Relaxed structures: I-42m Cu2CdGeSe4(001) on Pbca PdS2(001)

1 cell of Cu2CdGeSe4(001) on 1 of PdS2(001), with [100] along [100]; the film is strained by −3.4% and −4.8% in the plane and +5.7% along its normal. The learned potential PET-MAD placed the film on the substrate, for up to three pairs of terminations. DFT then relaxed up to 6 Å on each side of the interface, with the rest of the substrate held and the rest of the film rigid, and the same atoms of each slab alone.

The interface (4 Cd, 8 Cu, 4 Ge, 12 Pd, 24 S and 16 Se atoms), relaxed in r2SCAN+rVV10:
68
Lattice="5.4799 0 0 0 5.5589 0 0 0 57.6" pbc="T T F"
S 3.313 2.149 7.051
S 4.91 4.926 7.052
Pd 5.473 2.764 7.701
Pd 2.749 5.544 7.697
S 0.579 0.596 8.284
S 2.164 3.379 8.283
S 3.317 0.614 10.794
S 4.904 3.392 10.794
Pd 0 0 11.401
Pd 2.74 2.779 11.401
S 0.574 2.168 12.018
S 2.166 4.947 12.018
S 3.314 2.168 14.555
S 4.906 4.947 14.555
Pd 2.74 0 15.172
Pd 0 2.779 15.172
S 0.574 0.612 15.789
S 2.166 3.391 15.789
S 3.314 0.612 18.327
S 4.906 3.391 18.327
Pd 0 0 18.943
Pd 2.74 2.779 18.943
S 0.574 2.168 19.56
S 2.166 4.947 19.56
S 3.314 2.168 22.098
S 4.906 4.947 22.098
Pd 2.74 0.001 22.712
Pd 5.479 2.781 22.717
S 0.577 0.615 23.335
S 2.164 3.395 23.334
S 3.349 0.63 25.837
S 4.915 3.391 25.837
Pd 0.025 0.006 26.437
Pd 2.754 2.777 26.463
S 0.582 2.161 27.084
S 2.183 4.944 27.087
Cu 1.711 0.079 29.17
Se 2.868 1.943 29.85
Se 0.077 4.181 29.91
Cd 4.188 0.279 31.388
Ge 1.457 3.019 31.455
Se 0.199 1.709 32.997
Se 2.746 4.326 32.982
Cu 1.478 0.233 34.337
Cu 4.208 3.023 34.324
Se 2.938 1.531 35.682
Se 0.005 4.51 35.681
Ge 4.211 0.239 37.243
Cd 1.469 3.018 37.243
Se 0.004 1.528 38.804
Se 2.932 4.51 38.804
Cu 1.47 0.243 40.166
Cu 4.212 3.022 40.153
Se 2.745 1.731 41.511
Se 0.199 4.31 41.512
Cd 4.209 0.239 43.074
Ge 1.471 3.018 43.074
Se 0.192 1.731 44.634
Se 2.744 4.307 44.635
Cu 1.472 0.242 45.983
Cu 4.21 3.023 45.997
Se 2.928 1.553 47.329
Se 0.011 4.492 47.329
Ge 4.212 0.244 48.867
Cd 1.471 3.023 48.968
Se 0.139 1.316 50.463
Cu 4.203 3.023 50.546
Se 2.796 4.737 50.463

The strained slab of I-42m Cu2CdGeSe4(001) alone (4 Cd, 8 Cu, 4 Ge and 16 Se atoms), relaxed in r2SCAN+rVV10:
32
Lattice="5.4799 0 0 0 5.5589 0 0 0 34.56" pbc="T T F"
Cu 1.483 0.242 6.869
Se 2.896 1.953 6.966
Se 0.067 4.091 6.966
Cd 4.217 0.239 8.482
Ge 1.479 3.019 8.577
Se 0.2 1.706 10.109
Se 2.755 4.333 10.11
Cu 4.218 3.018 11.45
Cu 1.478 0.24 11.462
Se 2.942 1.531 12.805
Se 0.009 4.511 12.804
Ge 4.215 0.239 14.367
Cd 1.473 3.019 14.367
Se 0.008 1.528 15.928
Se 2.936 4.511 15.927
Cu 1.474 0.244 17.29
Cu 4.215 3.022 17.276
Se 2.749 1.732 18.635
Se 0.202 4.311 18.636
Cd 4.213 0.24 20.198
Ge 1.475 3.019 20.198
Se 0.196 1.732 21.758
Se 2.748 4.308 21.759
Cu 1.476 0.243 23.107
Cu 4.214 3.023 23.12
Se 2.932 1.554 24.453
Se 0.014 4.493 24.453
Ge 4.216 0.245 25.991
Cd 1.474 3.024 26.092
Se 0.142 1.317 27.587
Se 2.8 4.738 27.587
Cu 4.207 3.024 27.67
